Relaxed structures: WTeS on Mo0.5W0.5S2

In the stack, the two sheets are strained by up to about 3% to share a cell.

The stack (Mo8S45Te13W21), relaxed in r2SCAN+rVV10:
87
Lattice="12.3923 0 0 6.1962 10.7327 0 0 0 23.8467" pbc="T T F"
S 3.099 1.789 6.975
S 6.196 1.79 6.977
S 9.293 1.791 6.973
S 12.393 1.79 6.972
S 4.647 4.471 6.976
S 7.745 4.472 6.974
S 10.844 4.473 6.973
S 13.942 4.472 6.973
S 6.196 7.155 6.976
S 9.295 7.156 6.977
S 12.392 7.157 6.977
S 15.489 7.156 6.977
S 7.746 9.836 6.972
S 10.843 9.837 6.975
S 13.94 9.838 6.973
S 17.038 9.837 6.971
W 1.551 2.688 8.559
W 4.647 2.688 8.565
W 7.745 2.691 8.562
W 10.845 2.69 8.556
Mo 3.099 5.362 8.561
Mo 6.196 5.362 8.562
Mo 9.296 5.362 8.56
Mo 12.395 5.362 8.559
W 7.744 8.052 8.562
W 10.843 8.054 8.565
W 13.94 8.056 8.563
W 17.038 8.055 8.56
Mo 6.195 10.727 8.553
Mo 9.294 10.726 8.558
Mo 12.391 10.729 8.56
Mo 15.489 10.73 8.555
S 3.097 1.783 10.145
S 6.198 1.79 10.148
S 9.298 1.792 10.138
S 12.394 1.785 10.134
S 7.748 4.474 10.149
S 10.849 4.471 10.143
S 13.944 4.469 10.146
S 6.192 7.156 10.146
S 9.294 7.154 10.149
S 12.393 7.155 10.15
S 15.488 7.157 10.147
S 7.741 9.836 10.141
S 10.842 9.837 10.15
S 13.941 9.843 10.145
S 17.036 9.842 10.137
S 4.647 4.471 10.151
S 5.553 0.445 13.504
S 8.885 1.267 13.512
S 12.225 2.099 13.516
S 3.17 2.926 13.506
S 6.505 3.747 13.503
S 9.836 4.573 13.507
S 13.175 5.401 13.505
S 4.125 6.222 13.505
S 7.463 7.05 13.506
S 10.796 7.876 13.502
S 14.133 8.695 13.505
S 17.474 9.524 13.513
S 8.418 10.357 13.508
W 0.313 0.17 14.954
W 3.647 0.997 14.953
W 6.981 1.821 14.953
W 10.317 2.647 14.954
W 13.656 3.474 14.953
W 4.6 4.297 14.953
W 7.934 5.123 14.953
W 11.271 5.949 14.951
W 14.609 6.773 14.952
W 5.555 7.599 14.954
W 8.89 8.426 14.952
W 12.226 9.251 14.951
W 15.562 10.076 14.953
Te 5.553 0.445 16.813
Te 8.889 1.27 16.814
Te 12.226 2.096 16.814
Te 3.17 2.922 16.813
Te 6.506 3.747 16.813
Te 9.842 4.573 16.813
Te 13.179 5.399 16.813
Te 4.123 6.224 16.813
Te 7.46 7.05 16.813
Te 10.796 7.875 16.812
Te 14.132 8.701 16.812
Te 17.469 9.527 16.814
Te 8.413 10.352 16.814
